Relaxed structures: amorphous Hf93Al7 oxynitride with 41% N

A learned potential made each cell by melting and quenching, and DFT then relaxed it at 0 K.

A cell of the glass, with its volume free (Al3Hf35N25O37), relaxed in r2SCAN+rVV10:
100
Lattice="10.8155 0 0 0 10.8155 0 0 0 10.8155" pbc="T T T"
Hf 9.601 4.716 0.113
O 6.647 7.138 0.342
O 8.366 9.685 0.329
Hf 4.914 10.776 0.411
O 9.33 2.617 0.653
O 4.394 6.273 0.74
O 1.318 2.24 0.861
O 10.374 0.366 0.991
O 4.219 8.903 1.141
Hf 8.067 0.681 1.173
Hf 10.023 8.883 1.239
Hf 1.771 0.311 1.275
O 2.582 4.518 1.326
Hf 3.566 2.732 1.516
Hf 6.138 5.615 1.667
O 10.004 6.963 1.666
N 5.467 3.574 1.822
O 8.161 5.033 1.75
N 6.282 0.199 1.893
O 10.813 4.448 1.967
N 3.605 0.707 2.139
N 1.052 9.356 2.139
Hf 10.526 2.45 2.325
Hf 2.9 8.625 2.641
O 8.829 1.398 2.942
Hf 2.046 5.195 3.149
Hf 9.499 5.723 3.07
O 1.026 1.226 3.321
O 9.235 9.363 3.269
N 3.136 6.809 3.438
Hf 5.358 0.002 3.639
O 3.174 3.568 3.71
N 5.923 5.878 3.687
O 6.243 8.846 3.766
Hf 0.077 10.322 3.881
Hf 5.379 3.744 4.069
O 9.945 3.26 4.173
N 3.818 9.49 4.235
N 0.414 5.672 4.373
Hf 4.857 7.564 4.624
O 7.333 3.713 4.692
N 8.728 6.862 4.661
O 7.114 0.218 4.896
N 4.947 1.774 4.887
Hf 8.418 1.908 4.868
Hf 7.864 8.946 5.039
N 1.029 8.961 4.985
O 9.928 0.624 5.385
Al 10.805 4.186 5.372
Hf 2.799 2.207 5.473
Hf 7.156 5.811 5.502
Hf 10.65 7.365 5.544
O 5.094 4.752 5.905
Hf 2.723 9.6 5.983
O 1.487 3.62 6.063
N 6.479 7.699 6.086
N 1.851 0.651 6.379
N 3.784 7.845 6.528
N 9.487 8.85 6.596
Hf 5.744 1.262 6.814
O 7.764 1.978 6.797
O 9.788 4.023 6.793
Hf 10.708 10.53 7.053
N 3.839 2.356 7.269
O 4.272 10.479 7.318
N 0.328 6.501 7.357
O 7.397 5.331 7.484
O 6.733 10.324 7.457
Hf 5.429 8.647 7.675
Hf 4.479 4.232 7.772
Hf 2.35 7.089 7.78
N 1.331 9.123 7.888
Hf 8.14 3.565 8.039
Hf 0.736 4.205 8.165
N 2.679 5.1 8.199
O 6.1 2.893 8.262
Hf 2.72 0.953 8.384
Hf 10.038 7.874 8.515
N 1.238 2.243 8.706
N 9.7 0.207 8.785
O 5.365 6.944 8.831
O 7.969 8.252 8.768
O 9.809 3.416 9.221
Hf 7.799 10.286 9.184
Hf 7.267 6.403 9.404
O 9.337 6.299 9.642
Al 1.772 9.034 9.721
O 4.527 4.302 9.843
N 2.842 7.523 9.766
O 5.474 9.361 9.751
Hf 10.618 1.64 9.991
N 7.524 4.403 10.055
O 0.802 4.968 10.111
N 6.991 1.113 10.242
N 2.455 10.646 10.222
Hf 2.878 5.478 10.348
O 0.111 8.577 10.255
Hf 6.06 2.999 10.405
O 4.264 1.858 10.588
Al 4.827 7.758 10.598

A cell of the glass, with its volume free (Al2Hf36N26O36), relaxed in r2SCAN+rVV10:
100
Lattice="10.8067 0 0 0 10.8067 0 0 0 10.8067" pbc="T T T"
Hf 0.512 7.19 0.178
N 7.647 8.025 0.263
O 3.436 0.139 0.388
O 5.31 1.911 0.438
O 2.964 3.203 0.478
Al 10.38 1.852 0.621
N 9.768 5.897 0.73
O 0.22 3.485 0.777
O 6.773 5.38 0.813
O 7.607 0.474 0.996
Hf 1.578 10.343 1.052
Hf 8.742 9.681 1.249
O 10.711 8.873 1.438
O 4.21 5.783 1.71
Hf 3.88 1.764 1.804
Hf 8.117 6.726 1.753
N 1.423 6.496 1.886
O 6.831 3.152 2.014
N 10.091 0.795 2.096
Hf 0.109 4.81 2.402
O 2.305 9.007 2.508
O 2.132 0.841 2.637
Hf 8.183 1.764 2.642
Hf 5.618 4.679 2.73
N 7.978 8.69 2.954
N 4.979 0.525 3.116
Hf 3.373 7.11 3.099
Hf 0.422 7.865 3.195
O 4.325 3.14 3.313
N 9.493 3.324 3.285
O 7.063 5.895 3.275
Hf 0.45 1.91 3.509
N 1.456 3.667 3.462
N 9.731 6.329 3.527
N 4.74 8.51 3.646
Hf 3.469 10.129 3.889
Hf 6.422 9.819 3.959
O 4.262 5.609 4.238
N 7.55 0.941 4.374
Hf 8.376 4.699 4.478
O 1.843 7.429 4.527
O 6.488 3.86 4.604
O 10.358 9.122 4.571
Hf 5.381 1.843 4.793
Hf 2.863 3.864 4.942
Hf 8.676 7.819 4.867
O 10.572 1.39 5.303
O 2.101 10.143 5.377
N 3.35 2.014 5.559
N 7.617 6.276 5.701
N 7.555 9.364 5.765
N 4.953 10.541 5.753
Hf 8.986 0.095 5.892
Hf 5.512 5.932 5.924
Hf 0.968 8.552 6.22
O 1.239 4.086 6.334
O 9.096 4.064 6.422
O 10.024 7.256 6.424
O 3.937 4.692 6.541
O 5.888 2.442 6.681
O 4.94 7.567 6.791
Hf 3.211 0.341 6.878
Hf 10.76 2.624 6.939
O 10.286 9.847 7.087
N 2.094 7.138 7.236
Hf 5.954 9.226 7.193
O 6.229 4.895 7.534
Hf 8.653 6.155 7.502
N 8.948 1.477 7.572
Hf 7.535 3.151 7.557
O 1.218 1.287 7.777
O 1.915 9.616 7.782
Hf 4.629 3.484 8.009
Hf 1.399 5.46 7.963
N 7.415 7.521 8.307
O 4.255 9.798 8.404
N 3.737 1.652 8.619
O 10.353 5.963 8.748
O 0.327 3.466 8.829
O 2.834 4.201 8.829
Hf 3 8.04 8.821
Hf 0.384 10.405 8.846
N 6.745 10.2 8.961
N 6.559 2.109 9.093
N 7.985 4.579 9.197
Hf 8.154 0.789 9.424
Al 7.922 8.819 9.451
Hf 2.066 2.41 9.624
Hf 5.032 0.519 9.723
Hf 6.424 6.334 9.761
N 1.92 6.363 9.836
N 4.534 6.979 9.796
O 5.195 4.379 9.88
N 9.389 9.911 9.872
Hf 9.808 4.456 10.089
O 1.497 9.019 10.18
N 0.795 0.937 10.453
Hf 3.477 5.353 10.646
O 8.858 2.487 10.694
Hf 6.762 3.344 10.743

A cell of the glass, with its volume free (Al3Hf35N25O37), relaxed in r2SCAN+rVV10:
100
Lattice="10.809 0 0 0 10.809 0 0 0 10.809" pbc="T T T"
O 5.332 9.857 0.02
O 7.803 10.641 0.123
Hf 5.906 0.921 0.278
Hf 9.444 1.037 0.278
Hf 0.383 4.239 0.404
O 0.459 8.044 0.444
O 8.73 8.109 0.481
O 0.423 10.749 0.506
N 9.241 5.409 0.603
Hf 2.38 1.184 0.708
Hf 3.944 4.114 0.653
N 6.066 7.385 0.802
Hf 7.999 3.749 0.908
N 4.274 1.787 1.199
N 9.987 2.796 1.352
N 3.153 8.703 1.507
O 7.225 1.896 1.587
O 1.795 5.059 1.749
Hf 7.735 6.743 1.863
Hf 9.984 9.097 1.891
Hf 1.857 7.273 2.054
N 9.473 0.226 2.38
O 7.069 4.854 2.379
O 1.657 1.227 2.598
O 4.216 4.086 2.689
Hf 4.766 8.636 2.92
Hf 7.553 0.701 3.129
N 0.749 8.681 3.058
O 3.59 6.805 3.205
N 8.991 7.792 3.245
N 6.597 9.725 3.161
Hf 4.235 1.868 3.298
Hf 10.519 1.94 3.257
N 3.799 10.615 3.394
O 6.364 7.11 3.546
Hf 2.411 4.551 3.81
Hf 5.546 5.313 3.89
O 1.301 6.266 4.13
Hf 1.786 10.255 4.059
O 8.703 2.165 4.163
O 0.802 3.394 4.194
N 5.959 1.555 4.32
Hf 7.493 8.514 4.615
Hf 10.554 7.567 4.726
O 0.378 0.738 4.844
N 3.276 2.82 4.93
N 4.45 8.54 5.076
N 3.855 5.278 5.245
N 6.718 4.583 5.315
Hf 4.682 10.601 5.293
Hf 2.892 7.174 5.438
O 1.404 8.633 5.463
Hf 7.329 2.667 5.56
O 9.58 5.932 5.618
O 2.678 0.196 5.729
O 9.294 8.911 5.726
Hf 1.687 2.006 5.896
O 6.599 9.965 5.899
O 6.941 7.344 6.258
Hf 4.273 3.85 6.681
Al 10.683 5.159 6.791
O 5.78 2.347 6.919
O 0.188 3.363 6.857
O 1.3 6.194 6.886
N 8.435 1.009 6.966
Hf 7.699 5.627 7
Hf 5.37 8.365 7.108
O 8.141 3.585 7.334
O 3.706 7.19 7.295
N 4.632 10.281 7.449
Hf 9.291 9.938 7.498
Hf 6.559 0.331 7.681
N 2.739 2.016 7.689
N 5.883 4.965 7.981
Hf 9.587 2.358 8.145
O 9.562 5.579 8.121
O 2.966 4.459 8.188
N 7.551 9.511 8.349
Al 3.735 0.695 8.477
Hf 2.385 6.341 8.66
O 10.36 8.526 8.713
Hf 6.566 3.149 8.849
O 10.287 0.402 8.934
Al 1.958 3.121 8.888
O 5.446 7.93 9.077
N 5.418 1.42 9.22
O 7.708 6.812 9.25
O 0.228 3.106 9.441
O 2.452 8.274 9.375
O 2.618 0.085 9.786
O 0.781 5.77 9.822
Hf 5.847 5.958 9.805
Hf 9.718 6.745 9.822
Hf 0.931 9.511 9.812
N 8.306 2.503 9.854
Hf 7.093 8.801 10.244
N 3.798 6.014 10.405
Hf 4.073 8.213 10.642
N 2.3 3.084 10.748
N 6.002 4.041 10.692

A cell of the glass, with its volume free (Al3Hf34N25O35), relaxed in r2SCAN+rVV10:
97
Lattice="10.7575 0 0 0 10.7575 0 0 0 10.7575" pbc="T T T"
O 2.507 9.201 0.1
Hf 3.553 2.111 0.424
O 8.959 4.867 0.353
N 1.494 1.359 0.614
N 1.216 6.332 0.724
Hf 6.346 8.2 0.678
N 8.119 2.008 0.929
N 7.899 9.771 0.938
Hf 6.511 0.597 1.054
O 6.3 4.581 1.117
N 0.205 9.751 1.396
O 9.227 7.325 1.531
Hf 1.582 8.19 1.638
O 4.434 0.844 1.724
Hf 2.819 5.274 1.734
O 3.801 3.417 1.927
Hf 7.936 5.584 1.933
O 10.375 2.932 2.081
O 3.218 7.21 2.304
Hf 9.256 9.284 2.347
Hf 0.966 0.658 2.538
O 6.599 7.036 2.455
O 5.097 9.143 2.471
Hf 8.601 2.044 2.949
O 6.899 0.813 3.074
N 7.575 3.913 3.135
N 2.342 9.847 3.126
Hf 5.45 3.682 3.188
Al 0.001 4.298 3.152
O 1.631 4.799 3.198
O 4.5 5.384 3.252
O 0.604 7.761 3.434
Hf 4.181 10.654 3.433
N 9.826 0.374 3.496
O 9.512 5.608 3.499
Hf 4.803 7.367 3.455
O 1.782 1.712 4.035
O 8.604 8.407 4.146
O 4.873 1.877 4.262
O 10.209 3.605 4.696
Hf 10.097 7.136 4.837
Hf 1.827 8.777 4.835
Hf 8.246 4.432 5.008
O 7.965 2.244 5.062
N 5.782 9.603 5.11
Hf 6.422 0.945 5.187
O 6.104 4.45 5.199
N 3.523 7.383 5.187
Al 9.857 0.128 5.351
Hf 0.968 2.506 5.626
N 10.732 9.305 5.711
Hf 7.604 8.723 5.849
O 3.022 10.088 5.801
O 8.429 6.417 5.908
O 8.154 10.652 5.969
N 0.846 6.966 6.329
N 10.257 1.51 6.574
Hf 2.696 6.073 6.599
Hf 4.554 8.645 6.552
O 2.385 1.802 6.91
O 1.19 4.173 6.88
O 8.193 3.898 6.965
N 6.131 1.829 7.117
Hf 5.816 3.857 7.066
O 6.308 7.676 7.076
Al 2.771 0.167 7.414
Hf 8.358 1.714 7.436
N 3.867 4.461 7.484
Hf 0.144 8.46 7.626
O 8.787 8.542 7.618
N 4.284 10.036 8.004
Hf 10.144 4.125 8.068
N 3.522 7.207 8.076
Hf 7.697 6.577 8.237
O 1.464 9.995 8.213
Hf 2.438 3.219 8.438
O 7.559 0.176 8.642
O 9.688 5.997 8.594
N 6.381 4.987 8.773
Hf 5.542 0.649 8.861
N 8.818 2.861 9.114
O 3.347 1.5 9.164
Hf 4.457 5.622 9.317
N 0.661 3.526 9.472
N 10.495 8.528 9.714
Hf 3.954 8.715 9.654
Hf 8.604 9.494 9.69
O 9.913 0.508 9.895
N 7.702 7.56 9.968
Hf 0.909 10.372 10.247
O 3.323 4.165 10.257
N 5.653 2.056 10.411
Hf 7.187 3.445 10.429
N 5.55 9.892 10.405
Hf 10.136 6.618 10.617
Hf 10.163 2.389 10.721
N 4.756 7.119 10.65

A cell of the glass, with its volume free (Al2Hf37N26O38), relaxed in r2SCAN+rVV10:
103
Lattice="10.8532 0 0 0 10.8532 0 0 0 10.8532" pbc="T T T"
N 7.95 6.134 0.042
O 0.835 3.704 0.117
Hf 2.87 3.839 0.292
O 5.223 0.376 0.442
Hf 5.66 6.639 0.591
Hf 9.786 10.836 0.628
O 2.749 0.278 0.7
Hf 7.888 2.476 0.782
O 0.556 6.643 0.841
Hf 6.773 10.007 0.831
N 2.162 8.533 1.083
N 3.903 5.468 1.199
O 5.295 8.57 1.239
O 9.259 3.843 1.587
O 8.518 9.306 1.644
Al 0.155 3.69 1.777
Hf 10.543 8.244 1.782
N 6.261 2.499 2.037
Al 1.955 10.187 1.966
N 8.746 1.177 2.137
N 3.351 2.883 2.119
Hf 8.333 5.578 2.065
Hf 2.333 6.692 2.195
Hf 4.343 1.128 2.299
N 6.402 5.723 2.297
N 0.164 10.295 2.275
Hf 5.024 4.192 2.545
O 1.297 4.868 2.462
O 9.069 7.3 2.84
O 0.637 2.439 2.917
N 6.13 10.321 3.016
N 0.799 7.712 3.403
O 3.787 7.356 3.459
N 3.057 10.512 3.453
Hf 10.258 0.955 3.642
Hf 7.716 9.005 3.641
Hf 7.047 1.293 3.664
Hf 2.179 3.722 4.027
O 9.2 4.989 3.974
Hf 4.532 9.16 4.247
N 4.978 1.832 4.355
N 4.173 4.538 4.369
Hf 10.241 6.648 4.555
N 8.477 10.632 4.585
O 6.209 8.081 4.722
Hf 1.367 9.166 4.736
O 7.301 2.844 4.948
O 9.972 2.454 5.088
N 1.627 5.623 5.061
O 8.646 7.928 5.19
N 0.292 0.011 5.291
Hf 3.46 6.305 5.297
N 3.01 8.396 5.636
Hf 3.676 1.114 5.732
O 6.854 5.266 5.743
N 2.112 2.56 5.752
Hf 5.554 3.568 5.762
Hf 8.774 3.983 5.809
N 0.139 8.22 6.112
O 4.665 10.21 6.098
Hf 9.519 9.747 6.223
O 9.774 5.707 6.346
Hf 7.104 7.112 6.384
Hf 0.36 1.7 6.565
O 4.093 5.026 6.96
N 4.579 2.307 7.187
Hf 0.652 6.46 7.184
O 2.249 0.225 7.355
O 9.82 3.096 7.455
O 7.345 3.438 7.501
O 1.131 4.565 7.524
N 5.334 7.742 7.456
Hf 3.24 9.265 7.524
O 9.683 0.455 7.594
O 8.144 8.749 7.563
Hf 2.845 3.444 7.835
O 6.817 0.593 8.058
O 2.352 7.327 8.093
O 7.831 6.231 8.163
Hf 6.311 9.459 8.291
Hf 8.392 1.823 8.478
O 1.118 2.323 8.464
Hf 4.204 6.332 8.576
N 4.471 10.293 8.976
Hf 5.155 1.481 9.076
N 10.639 6.405 9.074
Hf 10.779 4.108 9.155
Hf 7.359 4.615 9.271
O 2.854 4.916 9.371
O 2.036 9.498 9.404
Hf 1.971 0.755 9.512
Hf 8.673 7.497 9.542
N 3.376 2.342 9.717
O 5.56 5.423 9.735
N 8.946 3.38 9.84
O 6.482 2.739 9.941
Hf 1.237 7.707 10.061
N 6.995 8.751 10.055
O 3.928 7.532 10.156
O 0.246 0.897 10.44
O 8.103 0.673 10.476
O 10.27 8.818 10.529
Hf 3.867 9.44 10.841

A cell of the glass, with its volume free (Al3Hf35N25O37), relaxed in r2SCAN+rVV10:
100
Lattice="10.7614 0 0 0 10.7614 0 0 0 10.7614" pbc="T T T"
Hf 1.497 5.279 0.168
Hf 4.094 9.665 0.29
O 8.627 10.632 0.334
O 0.164 9.286 0.418
Hf 2.684 2.218 0.559
O 5.459 5.469 0.575
Hf 10.593 0.518 0.821
N 7.59 7.893 0.913
Hf 9.851 3.659 1.117
O 2.404 6.884 1.061
O 3.018 4.329 1.184
O 4.871 7.821 1.181
Hf 7.143 0.959 1.382
N 8.027 4.628 1.37
N 5.512 10.52 1.566
O 0.648 2.345 1.694
O 2.587 9.651 1.669
N 0.165 5.318 1.938
Hf 1.185 8.262 1.89
Hf 4.106 5.947 2.037
Hf 8.891 6.59 1.99
O 3.126 1.339 2.376
O 8.813 2.248 2.36
O 6.106 2.417 2.386
Hf 6.346 8.771 2.359
O 10.134 8.011 2.74
N 0.041 10.708 2.803
O 7.658 10.413 2.908
Hf 7.292 3.897 3.157
O 5.516 4.891 3.317
Hf 4.844 1.21 3.546
O 7.842 8.012 3.572
Hf 2.132 10.626 3.591
Al 1.019 5.264 3.681
Hf 10.47 1.871 3.782
N 2.88 5.723 3.799
O 5.23 7.575 3.766
Hf 9.257 9.613 3.769
O 8.27 5.668 3.868
N 1.766 8.602 4.056
O 0.082 3.788 4.241
N 4.073 10.201 4.471
N 3.98 2.626 4.696
O 8.158 3.41 4.95
Hf 3.595 8.119 4.861
O 9.207 0.928 5.033
O 6.302 0.985 5.045
N 1.226 1.13 5.023
Hf 4.13 4.598 4.968
Hf 6.912 6.933 5.064
N 0.367 6.12 5.235
Hf 9.447 4.972 5.607
N 9.78 9.274 5.705
O 5.519 5.719 5.923
Hf 0.677 8.169 6.009
O 6.935 8.742 6.056
Hf 2.683 2.099 6.237
Hf 7.546 2.01 6.311
Hf 5.433 10.391 6.333
Hf 10.56 0.402 6.647
O 2.533 7.206 6.558
N 8.035 6.157 6.673
O 4.407 8.684 6.702
N 2.955 4.185 6.87
Hf 1.336 5.541 7.061
O 1.361 9.776 7.138
O 6.365 3.392 7.213
Hf 8.654 8.437 7.248
N 3.911 0.823 7.337
N 10.368 4.489 7.465
Al 6.461 5.224 7.528
N 9.233 1.865 7.597
N 6.697 0.574 7.737
N 1.213 1.609 7.73
N 10.46 7.283 7.685
Hf 3.692 7.71 8.301
N 4.994 6.128 8.496
N 9.324 9.916 8.546
Al 3.738 4.736 8.555
Hf 2.344 0.125 8.666
Hf -0.001 2.882 8.73
Hf 5.213 1.707 8.824
Hf 9.323 5.894 8.833
O 2.342 5.931 9.008
O 7.906 7.64 9.028
Hf 8.284 0.841 9.085
N 7.403 5.1 9.243
O 4.643 3.543 9.525
O 5.196 8.663 9.505
O 2.699 9.037 9.511
O 1.798 3.447 9.899
N 3.877 0.842 10.15
O 10.381 4.554 10.097
Hf 6.217 7.039 10.168
N 6.806 1.9 10.283
Hf 9.137 8.728 10.334
O 1.386 0.845 10.411
O 9.706 2.081 10.359
Hf 6.572 3.975 10.606
O 9.876 6.873 10.722
